Relaxed crystal structures

NdAlO3 (I4/mcm), relaxed in r2SCAN:
{"group": "I4/mcm", "cell": {"a": 5.293, "c": 7.559}, "sites": [["Nd", "4b", 0, 0.5, 0.25], ["Al", "4c", 0, 0, 0], ["O", "4a", 0, 0, 0.25], ["O", "8h", 0.2896, 0.7896, 0]]}

NdAlO3 (Cmcm), relaxed in r2SCAN:
{"group": "Cmcm", "cell": {"a": 12.069, "b": 6.964, "c": 10.097}, "sites": [["Nd", "4a", 0, 0, 0], ["Nd", "8e", 0.3304, 0, 0], ["Al", "4c", 0, 0.597, 0.25], ["Al", "8g", 0.1306, 0.2036, 0.25], ["O", "4c", 0, 0.0885, 0.25], ["O", "8g", 0.1223, 0.4572, 0.25], ["O", "8f", 0, 0.6864, 0.0884], ["O", "16h", 0.1769, 0.1566, 0.0913]]}
